Relaxed point defects in Pr2NiZn (Amm2)

Each is one defect in a periodic cell, named by the atoms that it adds and removes. Nearby atoms may have rearranged, and its site needn't be the most stable one. Unless it was free, the lattice is the bulk crystal's, which may come from another functional.

One Pr vacancy (Ni12Pr23Zn12, net moment 1.5 μB), relaxed in r2SCAN:
47
Lattice="0 0 11.1674 -8.9957 -5.8539 -5.5837 -17.9914 -23.4156 0" pbc="T T T"
Pr -8.767 -6.001 -4.871
Pr -20.726 -23.455 -1.705
Pr -10.76 -11.747 -1.705
Pr -24.739 -27.453 -1.573
Pr -15.743 -15.204 -1.57
Ni -13.068 -13.908 -1.053
Ni -18.157 -21.292 -0.982
Ni -22.601 -25.423 -0.574
Ni -8.929 -9.741 -0.585
Ni -8.897 -5.903 -0.46
Zn -20.167 -21.531 0.582
Zn -15.743 -17.398 0.567
Zn -11.15 -13.662 0.635
Zn -11.319 -9.823 0.582
Zn -2.345 -1.955 0.635
Zn -6.748 -5.954 0.862
Pr -17.85 -19.581 1.137
Pr -13.485 -15.547 1.239
Pr -9.042 -11.629 1.589
Pr -9.064 -7.816 1.629
Pr -4.539 -3.971 1.738
Zn -6.748 -6.158 3.57
Pr -19.832 -21.501 3.914
Pr -15.743 -17.526 3.909
Pr -11.517 -13.647 3.914
Pr -11.654 -9.793 3.914
Pr -1.978 -1.939 3.914
Ni -9.423 -8.054 4.531
Ni -4.334 -3.731 4.602
Ni -9.062 -11.591 4.81
Ni -17.881 -19.569 5.01
Ni -13.562 -15.595 4.999
Zn -24.739 -27.512 5.099
Zn -20.264 -23.421 6.231
Zn -15.743 -19.498 6.25
Zn -11.223 -11.713 6.231
Zn -15.743 -15.598 6.348
Pr -4.728 -6.001 6.297
Pr -22.632 -25.435 6.721
Pr -9.006 -9.693 6.822
Pr -13.449 -17.483 7.173
Pr -13.426 -13.67 7.213
Pr -17.952 -21.533 7.322
Pr -15.743 -19.104 9.314
Pr -6.748 -7.822 9.564
Ni -13.429 -17.445 10.394
Ni -4.598 -5.903 10.708

One Ni vacancy (Ni11Pr24Zn12, net moment 1.4 μB), relaxed in r2SCAN:
47
Lattice="0 0 11.1674 -8.9957 -5.8539 -5.5837 -17.9914 -23.4156 0" pbc="T T T"
Pr -24.369 -27.268 -1.653
Pr -20.04 -23.416 -1.677
Pr -15.912 -15.595 -1.624
Pr -11.328 -11.708 -1.625
Ni -22.452 -25.33 -0.668
Ni -13.531 -13.622 -0.668
Ni -8.996 -9.811 -0.747
Ni -17.991 -21.518 -0.546
Zn -6.661 -5.854 0.617
Zn -20.229 -21.502 0.694
Zn -15.769 -17.562 0.707
Zn -11.227 -13.673 0.652
Zn -11.227 -9.743 0.652
Zn -2.238 -1.913 0.694
Pr -8.996 -7.764 1.129
Pr -13.485 -15.589 1.445
Pr -13.454 -11.708 1.448
Pr -8.996 -11.708 1.382
Pr -4.507 -3.882 1.445
Pr -17.991 -19.549 1.622
Pr 0 0 1.625
Pr -20.609 -21.414 3.93
Pr -6.947 -5.854 3.906
Pr -2.618 -2.001 3.93
Pr -15.659 -17.562 3.958
Pr -11.075 -13.675 3.959
Pr -11.075 -9.741 3.959
Ni -17.991 -19.459 4.837
Ni -13.456 -15.648 4.916
Ni -13.418 -11.708 4.931
Ni -4.535 -3.94 4.916
Ni -8.996 -11.708 5.029
Ni -8.996 -7.752 5.038
Zn -20.327 -23.416 6.2
Zn -15.76 -19.527 6.235
Zn -15.76 -15.596 6.235
Zn -24.749 -27.356 6.277
Zn -11.218 -11.708 6.29
Zn -6.758 -7.767 6.277
Pr -17.991 -21.505 6.713
Pr -22.48 -25.388 7.029
Pr -13.533 -17.562 7.032
Pr -13.502 -13.68 7.029
Pr -8.996 -9.721 7.206
Pr -15.912 -19.529 9.543
Pr -6.378 -7.855 9.514
Ni -13.569 -17.562 10.515

One Zn vacancy (Ni12Pr24Zn11), relaxed in r2SCAN:
47
Lattice="0 0 11.1674 -8.9957 -5.8539 -5.5837 -17.9914 -23.4156 0" pbc="T T T"
Pr -17.974 -17.562 -4.304
Pr -20.06 -23.416 -1.657
Pr -15.742 -15.576 -1.666
Pr -11.425 -11.708 -1.657
Pr -24.738 -27.421 -1.634
Ni -22.484 -25.415 -0.743
Ni -9.001 -9.708 -0.743
Ni -17.958 -21.469 -0.632
Ni -17.947 -17.562 -0.637
Ni -13.527 -13.655 -0.632
Zn -20.267 -21.422 0.623
Zn -11.218 -13.701 0.623
Zn -11.218 -9.714 0.623
Zn -2.276 -1.994 0.623
Zn -15.742 -17.562 0.65
Pr -8.948 -7.711 1.225
Pr -4.545 -3.997 1.225
Pr -18.029 -23.416 1.5
Pr -17.994 -19.528 1.515
Pr -13.491 -15.595 1.515
Pr -13.456 -11.708 1.5
Pr -20.432 -21.475 3.902
Pr -15.742 -17.562 3.896
Pr -11.053 -13.648 3.902
Pr -11.053 -9.767 3.902
Pr -6.747 -5.854 3.948
Pr -2.441 -1.94 3.902
Ni -18.205 -23.416 4.613
Ni -13.28 -11.708 4.613
Ni -17.997 -19.561 4.841
Ni -13.488 -15.562 4.841
Ni -8.963 -7.801 4.952
Ni -4.531 -3.907 4.952
Zn -20.294 -23.416 6.23
Zn -15.742 -19.532 6.169
Zn -15.742 -15.591 6.169
Zn -11.191 -11.708 6.23
Zn -24.738 -27.339 6.277
Zn -6.747 -7.785 6.277
Pr -17.944 -21.558 6.809
Pr -13.541 -13.565 6.809
Pr -13.511 -17.562 6.863
Pr -22.487 -25.382 7.099
Pr -8.998 -9.742 7.099
Pr -15.742 -19.548 9.502
Pr -6.747 -7.703 9.534
Ni -13.538 -17.562 10.53
